Relaxed structures from a DFT study of interstitial H near the interface of SiO2 on Si(110)

They can include metastable forms and reference structures, such as a clean host or a free molecule. Learned potentials proposed many of the starting structures, and made any amorphous part.

A periodic cell (H7O73Si152, charge +1), relaxed in r2SCAN:
232
Lattice="10.8886 0 0 0 11.5491 0 -0.1241 0.8352 31.0585" pbc="T T T"
Si 1.528 4.098 0.517
Si 1.506 0.317 0.592
Si 7.926 2.158 0.609
Si 7.961 6.082 0.626
Si 2.91 2.201 0.75
Si 2.869 6.048 0.665
Si 1.44 7.899 0.655
Si 2.727 9.869 0.683
Si 6.633 0.207 0.821
Si 6.674 4.133 0.832
Si 6.692 8.036 0.845
Si 8.074 9.926 0.79
Si 9.507 2.2 2.413
Si 0.034 4.115 2.416
Si 9.525 6.039 2.432
Si 0.016 0.298 2.474
Si -0.003 7.959 2.535
Si 9.546 9.909 2.604
Si 4.074 6.042 2.684
Si 3.995 9.884 2.674
Si 5.348 0.249 2.75
Si 4.054 2.206 2.775
Si 5.402 4.118 2.767
Si 5.384 7.994 2.762
Si 8.187 2.194 4.428
Si 8.193 6.04 4.436
Si 1.296 0.282 4.486
Si 1.291 4.127 4.454
Si 2.653 6.047 4.537
Si 1.299 7.965 4.513
Si 8.182 9.898 4.536
Si 6.82 0.27 4.561
Si 2.637 2.206 4.603
Si 6.839 4.12 4.581
Si 6.835 7.966 4.579
Si 2.637 9.896 4.561
Si 10.848 0.267 6.431
Si 9.51 2.202 6.392
Si 10.851 4.133 6.403
Si 4.051 6.048 6.439
Si 9.495 6.052 6.409
Si 4.072 9.889 6.44
Si 5.427 0.276 6.463
Si 4.056 2.203 6.479
Si 5.42 4.13 6.462
Si 5.434 7.963 6.47
Si 10.858 7.965 6.455
Si 9.507 9.889 6.469
Si 1.398 0.252 8.308
Si 8.083 2.214 8.28
Si 1.335 4.122 8.331
Si 8.132 6.061 8.341
Si 6.76 0.265 8.399
Si 2.711 2.208 8.405
Si 6.746 4.153 8.392
Si 2.71 6.042 8.375
Si 1.345 7.961 8.372
Si 6.764 7.975 8.41
Si 2.74 9.864 8.381
Si 8.132 9.898 8.376
Si 4.057 2.199 10.329
Si 9.267 2.521 10.267
Si 5.409 4.131 10.331
Si -0.001 4.203 10.274
Si 4.051 6.052 10.312
Si 9.479 6.082 10.276
Si 0.003 7.956 10.316
Si 5.426 7.969 10.348
Si 9.473 9.829 10.31
Si 4.064 9.886 10.339
Si 0.211 11.497 10.301
Si 5.41 11.82 10.323
H 10.229 1.268 10.397
Si 2.687 2.197 12.236
Si 1.325 4.125 12.225
Si 2.701 6.044 12.237
Si 8.143 6.067 12.22
Si 6.774 11.808 12.234
Si 8.078 2.226 12.262
Si 6.745 4.165 12.267
Si 1.334 7.963 12.274
Si 6.777 7.989 12.284
Si 2.74 9.855 12.296
Si 8.156 9.901 12.258
Si 1.393 11.777 12.303
Si 4.063 2.181 14.142
Si 9.527 2.197 14.112
Si -0.028 4.129 14.146
Si 9.496 6.061 14.138
Si 5.39 4.122 14.188
Si 4.069 6.074 14.156
Si -0.02 7.971 14.211
Si 5.426 7.984 14.232
Si 9.496 9.882 14.19
Si -0.032 11.805 14.181
Si 5.418 11.82 14.161
Si 4.054 9.89 14.255
Si 8.209 2.195 16.042
Si 1.455 4.105 15.977
Si 8.074 6.045 16.006
Si 2.765 2.162 16.085
Si 6.781 4.091 16.082
Si 2.706 6.068 16.051
Si 8.075 9.902 16.072
Si 1.318 11.847 16.123
Si 6.782 11.852 16.071
Si 1.293 7.967 16.182
Si 6.71 7.98 16.212
Si 2.666 9.896 16.195
Si 9.499 5.936 17.83
Si 9.629 2.326 17.95
Si 0.17 4.189 17.881
Si 4.113 2.177 18.033
Si 5.446 4.108 18.041
Si 4.023 5.985 17.989
Si 10.677 7.958 18.032
Si 9.414 9.955 17.977
Si 5.455 11.796 18.018
Si -0.055 11.816 18.063
Si 5.283 7.935 18.175
Si 3.991 9.972 18.18
O 8.567 2.761 19.136
O 8.572 5.515 19.134
H 3.199 2.179 19.214
O 1.002 4.33 19.31
O 3.076 5.957 19.33
O 6.436 11.711 19.335
O 6.357 4.134 19.422
O 8.525 10.079 19.362
O 0.864 11.601 19.409
O 6.094 7.663 19.598
O 3.131 10.283 19.56
Si 7.946 4.14 19.732
Si 1.897 5.328 20.233
Si 0.275 7.921 20.324
Si 7.429 10.844 20.27
Si 1.769 10.659 20.376
O 1.017 6.554 20.81
O 1.062 9.264 20.774
H 9.833 7.952 20.957
Si 6.103 8.179 21.13
O 6.646 9.704 21.106
O 8.308 4.124 21.277
O 8.097 11.885 21.305
O 2.509 4.508 21.465
O 1.964 11.467 21.745
O 4.617 8.211 21.786
O 6.982 7.199 22.092
O 3.119 2.1 22.377
O 4.966 3.988 22.364
Si 3.373 3.689 22.532
Si 8.747 4.605 22.738
Si 7.715 0.838 22.799
O 6.624 2.021 22.787
O 9.197 6.169 22.801
Si 2.102 0.984 22.954
O 9.991 3.729 23.248
Si 8.103 7.272 23.28
O 0.73 1.699 23.426
Si 6.099 3.419 23.391
Si 4.439 8.335 23.395
O 8.414 8.867 23.443
O 9.052 1.282 23.558
O 7.386 4.38 23.608
O 7.028 11.171 23.578
O 3.192 9.271 23.764
Si 10.231 2.295 23.968
O 4.129 6.858 24.003
O 5.815 8.932 24.024
O 2.947 4.056 24.06
Si 7.227 9.714 24.198
O 2.698 11.773 24.257
H 0.345 9.231 24.638
O 0.777 10.088 24.606
O 5.355 3.274 24.833
O 7.828 6.848 24.839
Si 2.377 10.262 24.756
Si 3.907 3.799 25.35
Si 3.619 6.695 25.537
O 10.142 2.533 25.576
O 2.014 6.957 25.628
O 7.588 9.914 25.761
O 10.296 7.164 25.905
O 9.087 4.885 26.122
O 4.012 5.232 26.107
Si 8.819 6.479 26.07
H 6.699 0.712 26.284
O 3.268 2.679 26.306
O 2.848 10.012 26.291
O 4.377 7.848 26.368
Si 9.471 3.438 26.737
Si 0.815 7.026 26.705
Si 6.769 10.889 26.782
O 5.295 10.293 26.959
Si 4.067 9.279 27.06
O 8.128 2.799 27.393
O 8.146 7.038 27.425
O 1.37 1.294 27.566
Si 2.647 2.266 27.725
O 0.885 5.737 27.651
O 1.024 8.286 27.684
O 10.472 3.573 28.007
O 7.472 10.856 28.24
O 9.86 12.015 28.338
O 2.175 3.609 28.508
O 9.687 9.411 28.49
O 3.732 1.465 28.627
Si 0.797 4.451 28.599
O 3.852 8.899 28.624
O 7.369 4.95 28.708
Si 0.536 12.112 28.736
O 5.927 2.827 28.842
Si 7.447 3.351 28.756
Si 7.417 6.549 28.772
Si 0.361 9.168 28.843
O 5.911 7.145 28.857
O 1.111 10.604 28.92
Si 8.932 10.792 28.874
Si 4.758 7.994 29.619
Si 4.805 2.043 29.684
O 8.299 2.907 30.079
O 0.559 4.872 30.146
O 8.296 6.979 30.081
O 0.666 1.326 30.166
O 0.474 8.496 30.31
O 3.765 6.99 30.421
O 5.527 0.879 30.544
O 8.864 10.874 30.486
O 5.508 8.994 30.644
H 3.55 10.703 30.605
O 4.018 3.027 30.703
H 5.582 5.032 30.767

A periodic cell (H7O73Si152, charge +1), relaxed in r2SCAN:
232
Lattice="10.8886 0 0 0 11.5491 0 -0.1241 0.8352 31.0585" pbc="T T T"
Si 1.526 4.093 0.524
Si 1.505 0.312 0.597
Si 7.925 2.152 0.613
Si 7.961 6.077 0.63
Si 2.869 6.041 0.671
Si 1.44 7.894 0.66
Si 2.727 9.864 0.688
Si 6.631 0.202 0.825
Si 2.91 2.196 0.756
Si 6.675 4.128 0.839
Si 6.692 8.03 0.849
Si 8.073 9.921 0.795
Si 9.506 2.195 2.418
Si 0.032 4.11 2.425
Si 9.524 6.036 2.438
Si 0.017 0.292 2.479
Si -0.005 7.957 2.538
Si 9.544 9.905 2.609
Si 4.074 6.035 2.691
Si 3.998 9.874 2.676
Si 5.345 0.242 2.754
Si 4.054 2.201 2.782
Si 5.403 4.111 2.774
Si 5.387 7.987 2.767
Si 8.18 2.181 4.43
Si 8.192 6.044 4.443
Si 1.311 0.268 4.482
Si 1.285 4.122 4.465
Si 2.641 6.046 4.537
Si 1.291 7.964 4.518
Si 8.186 9.892 4.545
Si 6.818 0.258 4.563
Si 2.638 2.201 4.61
Si 6.849 4.12 4.585
Si 6.829 7.968 4.591
Si 2.646 9.885 4.564
Si 0.003 0.234 6.439
Si 9.557 2.167 6.353
Si 5.383 4.136 6.429
Si 10.86 4.127 6.429
Si 9.494 6.043 6.412
Si 4.027 6.068 6.444
Si 5.424 0.273 6.461
Si 4.045 2.191 6.496
Si 5.426 7.974 6.481
Si 10.861 7.959 6.468
Si 4.05 9.896 6.464
Si 9.507 9.882 6.48
Si 8.369 1.871 8.349
Si 1.353 0.258 8.382
Si 2.697 2.194 8.413
Si 1.339 4.119 8.359
Si 6.54 4.447 8.422
Si 2.698 6.047 8.389
Si 8.159 6.125 8.364
Si 1.339 7.968 8.393
Si 6.748 7.997 8.427
Si 2.714 9.886 8.408
Si 8.151 9.877 8.405
Si 6.737 11.755 8.407
H 7.512 3.198 8.461
Si 4.041 2.19 10.339
Si 9.564 2.155 10.342
Si -0.021 4.123 10.283
Si 9.497 6.043 10.304
Si 4.018 6.082 10.343
Si -0.013 7.96 10.33
Si 9.508 9.877 10.33
Si 0.018 11.774 10.331
Si 5.354 4.148 10.407
Si 5.417 7.981 10.372
Si 4.049 9.897 10.355
Si 5.414 11.821 10.353
Si 8.133 2.18 12.218
Si 1.323 4.126 12.225
Si 8.145 6.056 12.23
Si 2.678 2.192 12.257
Si 6.795 4.126 12.266
Si 2.676 6.057 12.265
Si 1.321 7.978 12.285
Si 6.78 7.98 12.298
Si 2.706 9.885 12.298
Si 8.159 9.887 12.257
Si 1.346 11.798 12.274
Si 6.786 11.797 12.258
Si 9.517 2.187 14.12
Si -0.031 4.117 14.149
Si 9.499 6.055 14.148
Si 4.068 2.176 14.151
Si 5.41 4.105 14.179
Si 4.08 6.061 14.157
Si -0.028 7.974 14.222
Si 5.417 7.985 14.235
Si 4.039 9.892 14.25
Si 9.493 9.887 14.198
Si -0.026 11.809 14.19
Si 5.414 11.813 14.172
Si 1.454 4.099 15.98
Si 8.071 6.044 16.013
Si 2.767 2.158 16.093
Si 8.204 2.193 16.051
Si 6.78 4.088 16.088
Si 2.711 6.058 16.052
Si 8.073 9.901 16.079
Si 1.319 11.842 16.132
Si 6.778 11.848 16.082
Si 1.298 7.961 16.185
Si 6.706 7.98 16.215
Si 2.667 9.892 16.2
Si 9.499 5.933 17.835
Si 0.169 4.185 17.884
Si 4.112 2.174 18.042
Si 9.629 2.322 17.956
Si 5.444 4.104 18.046
Si 4.022 5.981 17.994
Si 10.68 7.954 18.036
Si 9.415 9.952 17.982
Si 5.452 11.792 18.028
Si -0.054 11.812 18.07
Si 5.282 7.931 18.18
Si 3.99 9.967 18.186
O 8.572 2.758 19.146
O 8.576 5.512 19.141
H 3.197 2.179 19.223
O 0.999 4.327 19.314
O 3.073 5.955 19.334
O 6.435 11.706 19.344
O 6.359 4.131 19.424
O 8.527 10.074 19.368
O 0.859 11.597 19.422
O 6.093 7.66 19.604
O 3.125 10.275 19.565
Si 7.947 4.137 19.736
Si 1.895 5.324 20.237
Si 0.273 7.915 20.328
Si 7.431 10.839 20.276
Si 1.766 10.653 20.383
O 1.016 6.55 20.817
O 1.058 9.259 20.784
H 9.831 7.945 20.96
Si 6.104 8.176 21.134
O 6.649 9.699 21.115
O 8.303 4.123 21.284
O 8.099 11.88 21.312
O 2.508 4.503 21.468
O 4.618 8.209 21.792
O 1.966 11.46 21.754
O 6.979 7.195 22.099
O 3.12 2.095 22.384
O 4.966 3.985 22.37
Si 3.372 3.685 22.535
Si 8.746 4.601 22.744
Si 7.715 0.833 22.804
O 6.624 2.016 22.792
O 9.196 6.165 22.81
Si 2.102 0.979 22.959
O 9.99 3.725 23.254
Si 8.101 7.268 23.286
O 0.729 1.694 23.432
Si 6.098 3.415 23.396
Si 4.439 8.332 23.4
O 8.413 8.863 23.451
O 9.051 1.279 23.566
O 7.386 4.375 23.617
O 7.028 11.169 23.586
O 3.191 9.266 23.772
Si 10.231 2.291 23.972
O 4.129 6.855 24.009
O 5.813 8.93 24.033
O 2.946 4.053 24.064
Si 7.226 9.71 24.204
O 2.697 11.77 24.265
H 0.35 9.223 24.617
O 0.776 10.082 24.617
O 5.354 3.268 24.839
O 7.826 6.844 24.846
Si 2.377 10.259 24.762
Si 3.907 3.795 25.353
Si 3.618 6.69 25.542
O 10.143 2.53 25.581
O 2.013 6.951 25.634
O 7.587 9.91 25.768
O 10.295 7.159 25.912
O 9.085 4.88 26.129
O 4.011 5.227 26.113
Si 8.818 6.475 26.075
H 6.694 0.707 26.292
O 3.267 2.676 26.311
O 2.848 10.009 26.298
O 4.375 7.841 26.377
Si 9.471 3.433 26.741
Si 0.814 7.022 26.71
Si 6.767 10.884 26.789
O 5.295 10.285 26.973
Si 4.066 9.273 27.067
O 8.128 2.794 27.399
O 8.145 7.033 27.432
O 1.369 1.29 27.571
Si 2.646 2.263 27.729
O 0.883 5.736 27.66
O 1.023 8.283 27.688
O 10.471 3.57 28.013
O 7.472 10.853 28.247
O 9.86 12.011 28.345
O 2.174 3.606 28.514
O 9.687 9.407 28.498
O 3.73 1.462 28.633
Si 0.796 4.448 28.605
O 3.849 8.892 28.632
O 7.368 4.945 28.717
Si 0.537 12.107 28.742
O 5.927 2.823 28.85
Si 7.448 3.346 28.761
Si 7.417 6.544 28.778
Si 0.361 9.163 28.848
O 5.912 7.14 28.866
O 1.111 10.6 28.928
Si 8.932 10.788 28.88
Si 4.756 7.988 29.625
Si 4.804 2.039 29.689
O 8.299 2.901 30.085
O 8.298 6.973 30.087
O 0.667 1.322 30.171
O 0.558 4.866 30.154
O 0.475 8.49 30.315
O 3.765 6.982 30.429
O 8.864 10.87 30.493
O 5.524 0.874 30.55
H 3.548 10.699 30.609
O 4.018 3.022 30.71
O 5.504 8.988 30.653
H 5.578 5.027 30.779

A periodic cell (H7O73Si152, charge +1), relaxed in r2SCAN:
232
Lattice="10.8886 0 0 0 11.5491 0 -0.1241 0.8352 31.0585" pbc="T T T"
Si 1.529 4.101 0.516
Si 1.506 0.32 0.589
Si 7.929 2.161 0.606
Si 7.963 6.084 0.623
Si 2.911 2.203 0.746
Si 2.87 6.05 0.661
Si 1.442 7.902 0.651
Si 2.728 9.872 0.679
Si 6.635 0.21 0.816
Si 6.676 4.135 0.829
Si 6.694 8.039 0.841
Si 8.077 9.929 0.788
Si 9.509 2.202 2.41
Si 0.035 4.117 2.415
Si 9.527 6.042 2.429
Si 0.019 0.301 2.47
Si 0 7.961 2.531
Si 9.55 9.911 2.601
Si 5.348 0.252 2.744
Si 4.075 6.044 2.679
Si 3.996 9.887 2.669
Si 4.055 2.209 2.77
Si 5.402 4.121 2.762
Si 5.386 7.997 2.757
Si 8.188 2.197 4.424
Si 8.193 6.044 4.432
Si 1.298 0.284 4.483
Si 1.292 4.128 4.453
Si 2.657 6.045 4.536
Si 1.303 7.966 4.509
Si 8.184 9.903 4.532
Si 6.821 0.273 4.553
Si 2.639 2.208 4.598
Si 6.841 4.123 4.574
Si 6.835 7.972 4.576
Si 2.639 9.899 4.556
Si 10.858 0.277 6.43
Si 9.502 2.199 6.391
Si 10.851 4.128 6.403
Si 4.062 6.045 6.436
Si 9.501 6.054 6.401
Si 10.855 7.974 6.445
Si 4.062 9.896 6.441
Si 5.426 0.277 6.453
Si 4.062 2.204 6.471
Si 5.436 4.123 6.465
Si 5.43 7.97 6.465
Si 9.508 9.901 6.465
Si 1.362 0.266 8.341
Si 8.129 2.193 8.321
Si 1.337 4.126 8.332
Si 8.135 6.061 8.331
Si 6.774 0.268 8.376
Si 2.705 2.203 8.386
Si 6.789 4.132 8.384
Si 2.693 6.056 8.351
Si 1.34 7.979 8.362
Si 6.77 7.977 8.398
Si 2.718 9.893 8.376
Si 8.137 9.896 8.377
Si 9.56 2.177 10.195
Si 9.502 6.054 10.248
Si 5.417 0.276 10.295
Si 4.045 2.194 10.322
Si -0.015 4.136 10.268
Si 5.366 4.146 10.258
Si 4.028 6.084 10.287
Si -0.009 7.971 10.3
Si 5.421 7.987 10.328
Si 4.052 9.902 10.324
Si 9.51 9.886 10.287
Si 0.013 11.789 10.273
Si 8.377 1.871 12.185
Si 2.675 2.199 12.229
Si 1.334 4.136 12.199
Si 6.552 4.455 12.241
Si 2.691 6.063 12.223
Si 8.179 6.129 12.197
Si 8.179 9.877 12.228
Si 6.756 11.742 12.226
Si 1.337 11.808 12.231
H 7.478 3.17 12.309
Si 1.328 7.982 12.251
Si 6.766 8.009 12.27
Si 2.706 9.897 12.263
Si 4.058 2.183 14.124
Si -0.016 4.128 14.121
Si 9.498 6.058 14.139
Si 9.583 2.161 14.157
Si 5.345 4.148 14.22
Si 4.04 6.111 14.154
Si -0.015 7.972 14.198
Si 5.417 8.008 14.219
Si 4.031 9.912 14.225
Si 9.499 9.881 14.181
Si 0.018 11.777 14.186
Si 5.419 11.829 14.163
Si 8.2 2.195 16.037
Si 1.454 4.108 15.966
Si 8.071 6.062 16
Si 2.772 2.167 16.078
Si 6.789 4.104 16.074
Si 2.692 6.079 16.055
Si 8.08 9.905 16.063
Si 1.342 11.838 16.134
Si 6.78 11.85 16.072
Si 1.286 7.978 16.178
Si 6.701 7.994 16.202
Si 2.682 9.892 16.192
Si 9.499 5.944 17.822
Si 9.628 2.332 17.943
Si 0.169 4.195 17.87
Si 4.117 2.184 18.026
Si 5.449 4.114 18.034
Si 4.024 5.992 17.984
Si 10.675 7.966 18.029
Si 9.413 9.962 17.971
Si 5.455 11.8 18.019
Si -0.052 11.82 18.059
Si 5.286 7.94 18.176
Si 3.995 9.972 18.181
O 8.568 2.767 19.129
O 8.575 5.521 19.126
H 3.2 2.19 19.205
O 1.001 4.337 19.297
O 3.082 5.955 19.327
O 6.436 11.721 19.334
O 6.36 4.141 19.412
O 8.524 10.088 19.354
O 0.855 11.608 19.413
O 6.098 7.662 19.595
O 3.122 10.287 19.552
Si 7.948 4.147 19.727
Si 1.898 5.33 20.227
Si 0.273 7.924 20.321
Si 7.43 10.851 20.268
Si 1.765 10.663 20.375
O 1.019 6.558 20.801
O 1.057 9.268 20.77
H 9.831 7.951 20.953
Si 6.106 8.182 21.127
O 6.647 9.708 21.098
O 8.31 4.131 21.271
O 8.101 11.889 21.302
O 2.505 4.506 21.458
O 1.965 11.47 21.743
O 4.619 8.216 21.78
O 6.984 7.204 22.088
O 3.119 2.102 22.371
O 4.965 3.991 22.355
Si 3.372 3.691 22.527
Si 8.747 4.61 22.734
Si 7.716 0.842 22.795
O 6.626 2.027 22.777
O 9.198 6.174 22.796
Si 2.102 0.987 22.951
O 9.989 3.731 23.243
Si 8.105 7.278 23.278
O 0.728 1.703 23.42
Si 6.097 3.424 23.383
Si 4.439 8.34 23.391
O 8.414 8.873 23.438
O 9.051 1.286 23.557
O 7.383 4.386 23.599
O 7.025 11.176 23.571
O 3.193 9.278 23.759
Si 10.231 2.299 23.965
O 4.127 6.863 23.996
O 5.816 8.936 24.018
O 2.946 4.059 24.054
Si 7.226 9.719 24.194
O 2.698 11.778 24.253
O 0.778 10.093 24.602
H 0.342 9.241 24.664
O 5.354 3.275 24.824
O 7.831 6.853 24.836
Si 2.378 10.267 24.754
Si 3.907 3.802 25.345
Si 3.62 6.699 25.532
O 10.145 2.538 25.572
O 2.015 6.959 25.625
O 7.589 9.921 25.755
O 10.298 7.167 25.901
O 9.088 4.888 26.116
O 4.015 5.235 26.1
Si 8.821 6.482 26.068
H 6.697 0.717 26.281
O 3.268 2.682 26.301
O 2.85 10.015 26.287
O 4.379 7.851 26.361
Si 9.472 3.442 26.734
Si 0.816 7.029 26.703
Si 6.769 10.894 26.779
O 5.297 10.295 26.956
Si 4.069 9.281 27.057
O 8.129 2.803 27.389
O 8.147 7.042 27.422
O 1.371 1.298 27.561
Si 2.648 2.27 27.721
O 0.885 5.742 27.651
O 1.025 8.292 27.677
O 10.474 3.578 28.003
O 7.474 10.86 28.236
O 9.861 12.02 28.334
O 2.177 3.614 28.502
O 9.689 9.415 28.484
O 3.735 1.468 28.621
Si 0.798 4.455 28.597
O 3.853 8.899 28.62
O 7.372 4.953 28.701
Si 0.538 12.116 28.733
O 5.928 2.832 28.836
Si 7.448 3.354 28.752
Si 7.418 6.552 28.769
Si 0.363 9.172 28.839
O 5.912 7.147 28.852
O 1.113 10.608 28.915
Si 8.934 10.796 28.871
Si 4.76 7.995 29.616
Si 4.807 2.046 29.679
O 8.3 2.91 30.075
O 0.56 4.873 30.144
O 8.298 6.982 30.078
O 0.668 1.33 30.161
O 0.476 8.499 30.304
O 3.767 6.991 30.418
O 5.53 0.882 30.537
O 8.866 10.877 30.482
O 5.51 8.996 30.639
H 3.55 10.706 30.6
O 4.018 3.029 30.698
H 5.586 5.034 30.763

A periodic cell (H7O73Si152, charge +1), relaxed in r2SCAN:
232
Lattice="10.8886 0 0 0 11.5491 0 -0.1241 0.8352 31.0585" pbc="T T T"
Si 1.539 4.09 0.518
Si 1.518 0.307 0.59
Si 7.943 2.149 0.604
Si 7.977 6.074 0.62
Si 2.88 6.039 0.666
Si 1.453 7.893 0.652
Si 2.742 9.861 0.68
Si 6.648 0.2 0.817
Si 2.921 2.192 0.75
Si 6.689 4.124 0.818
Si 6.707 8.027 0.841
Si 8.089 9.918 0.789
Si 9.522 2.189 2.408
Si 0.046 4.106 2.419
Si 9.54 6.033 2.428
Si 0.031 0.287 2.472
Si 0.013 7.952 2.534
Si 9.559 9.9 2.605
Si 5.364 0.24 2.746
Si 5.41 4.11 2.745
Si 4.087 6.036 2.684
Si 4.015 9.875 2.667
Si 4.068 2.195 2.774
Si 5.402 7.985 2.758
Si 8.202 2.178 4.422
Si 8.207 6.04 4.432
Si 1.317 0.265 4.48
Si 1.306 4.117 4.456
Si 6.86 4.111 4.548
Si 2.668 6.037 4.541
Si 1.321 7.963 4.508
Si 8.198 9.89 4.541
Si 6.831 0.258 4.56
Si 2.65 2.194 4.602
Si 6.843 7.964 4.583
Si 2.663 9.888 4.553
Si 0 0.247 6.432
Si 9.547 2.168 6.369
Si -0.017 4.116 6.407
Si 5.404 4.112 6.408
Si 9.543 6.058 6.382
Si 5.437 0.259 6.462
Si 4.06 2.174 6.486
Si 4.06 6.052 6.451
Si 0 7.976 6.451
Si 5.438 7.967 6.474
Si 4.059 9.888 6.459
Si 9.515 9.887 6.48
Si 7.007 4.114 8.082
Si 8.209 2.125 8.313
Si 8.203 6.105 8.325
Si 1.347 0.259 8.376
Si 6.769 0.257 8.394
Si 2.698 2.194 8.399
Si 1.334 4.113 8.352
Si 2.701 6.032 8.376
Si 1.348 7.964 8.389
Si 6.765 7.97 8.411
Si 2.716 9.886 8.401
Si 8.143 9.887 8.398
H 6.249 4.075 9.477
Si 9.507 2.191 10.283
Si -0.022 4.116 10.283
Si 9.505 6.037 10.29
Si 4.006 6.098 10.336
Si -0.017 7.964 10.323
Si 4.055 9.886 10.343
Si 9.504 9.883 10.317
Si -0.023 11.807 10.306
Si 5.431 11.804 10.336
Si 3.997 2.128 10.359
Si 5.435 7.973 10.361
Si 5.192 4.114 10.661
Si 8.134 2.173 12.208
Si 1.315 4.12 12.226
Si 8.139 6.054 12.218
Si 8.159 9.885 12.25
Si 2.644 2.173 12.283
Si 2.669 6.052 12.272
Si 1.315 7.978 12.28
Si 6.778 7.979 12.297
Si 2.697 9.888 12.283
Si 1.306 11.789 12.259
Si 6.781 11.794 12.256
Si 6.798 4.115 12.354
Si 9.51 2.181 14.116
Si -0.038 4.112 14.15
Si 9.491 6.048 14.142
Si 4.055 2.165 14.164
Si 5.388 4.101 14.239
Si 4.07 6.063 14.168
Si -0.033 7.968 14.22
Si 5.408 7.986 14.232
Si 4.025 9.892 14.242
Si 9.483 9.879 14.197
Si -0.038 11.799 14.192
Si 5.409 11.808 14.171
Si 8.2 2.186 16.049
Si 1.444 4.094 15.985
Si 8.063 6.042 16.009
Si 2.754 2.151 16.105
Si 6.778 4.083 16.126
Si 2.7 6.055 16.061
Si 8.065 9.894 16.078
Si 1.308 11.835 16.134
Si 6.772 11.843 16.082
Si 1.287 7.957 16.188
Si 6.696 7.976 16.213
Si 2.658 9.887 16.197
Si 9.489 5.93 17.834
Si 0.159 4.181 17.889
Si 9.62 2.316 17.956
Si 4.014 5.979 18.003
Si 10.672 7.95 18.04
Si 9.407 9.946 17.982
Si 5.446 11.787 18.029
Si 4.104 2.168 18.052
Si 5.436 4.1 18.077
Si -0.064 11.806 18.073
Si 5.276 7.928 18.18
Si 3.983 9.962 18.182
O 8.547 2.752 19.133
O 8.551 5.507 19.129
H 3.19 2.163 19.234
O 0.992 4.325 19.318
O 3.061 5.96 19.34
O 6.428 11.7 19.345
O 8.518 10.067 19.367
O 0.851 11.591 19.423
O 6.343 4.125 19.46
O 6.094 7.662 19.601
O 3.118 10.267 19.561
Si 7.938 4.132 19.739
Si 1.886 5.323 20.242
Si 0.266 7.913 20.333
Si 7.426 10.836 20.276
Si 1.761 10.648 20.383
O 1.003 6.545 20.824
O 1.052 9.255 20.787
H 9.822 7.947 20.961
Si 6.104 8.174 21.133
O 6.647 9.698 21.118
O 8.334 4.114 21.277
O 8.1 11.878 21.307
O 2.504 4.5 21.47
O 1.969 11.457 21.75
O 4.618 8.204 21.789
O 6.983 7.192 22.094
O 3.124 2.093 22.38
O 4.966 3.985 22.365
Si 3.374 3.683 22.535
Si 8.758 4.601 22.74
Si 7.718 0.835 22.799
O 6.626 2.017 22.783
O 9.203 6.166 22.802
Si 2.107 0.975 22.956
O 10.001 3.729 23.259
Si 8.107 7.267 23.28
O 0.734 1.691 23.426
Si 6.103 3.416 23.387
Si 4.443 8.329 23.398
O 8.416 8.863 23.445
O 9.054 1.284 23.558
O 7.391 4.377 23.601
O 7.034 11.17 23.583
O 3.194 9.262 23.77
Si 10.237 2.291 23.97
O 4.138 6.851 24.006
O 5.817 8.93 24.026
O 2.952 4.049 24.064
Si 7.23 9.71 24.199
O 2.702 11.767 24.261
H 0.352 9.223 24.637
O 0.781 10.081 24.617
O 5.364 3.27 24.832
O 7.834 6.84 24.839
Si 2.381 10.256 24.761
Si 3.916 3.793 25.351
Si 3.627 6.687 25.539
O 10.153 2.523 25.579
O 2.023 6.948 25.629
O 7.592 9.909 25.763
O 10.305 7.155 25.903
O 9.095 4.877 26.122
O 4.02 5.225 26.111
Si 8.828 6.471 26.068
O 3.281 2.671 26.308
O 2.857 10.006 26.296
H 6.698 12.254 26.288
O 4.384 7.84 26.371
Si 9.48 3.429 26.736
Si 0.822 7.017 26.705
Si 6.774 10.882 26.786
O 5.303 10.282 26.973
Si 4.074 9.27 27.064
O 8.136 2.79 27.39
O 8.155 7.032 27.423
O 1.382 1.286 27.565
Si 2.658 2.259 27.725
O 0.891 5.729 27.652
O 1.032 8.277 27.683
O 10.48 3.566 28.008
O 7.482 10.853 28.242
O 9.871 12.009 28.336
O 2.184 3.602 28.508
O 9.697 9.404 28.489
O 3.742 1.458 28.63
Si 0.805 4.443 28.599
O 3.857 8.885 28.628
O 7.384 4.942 28.706
Si 0.548 12.104 28.734
O 5.937 2.823 28.843
Si 7.458 3.343 28.752
Si 7.429 6.541 28.769
Si 0.37 9.16 28.842
O 5.922 7.136 28.858
O 1.121 10.596 28.919
Si 8.943 10.786 28.873
Si 4.769 7.983 29.621
Si 4.816 2.037 29.684
O 8.313 2.897 30.074
O 0.569 4.863 30.148
O 8.312 6.972 30.076
O 0.678 1.318 30.164
O 0.483 8.489 30.309
O 3.781 6.978 30.427
O 5.54 0.872 30.543
O 8.879 10.867 30.486
O 5.52 8.986 30.644
H 3.562 10.695 30.599
O 4.031 3.02 30.706
H 5.603 5.024 30.75
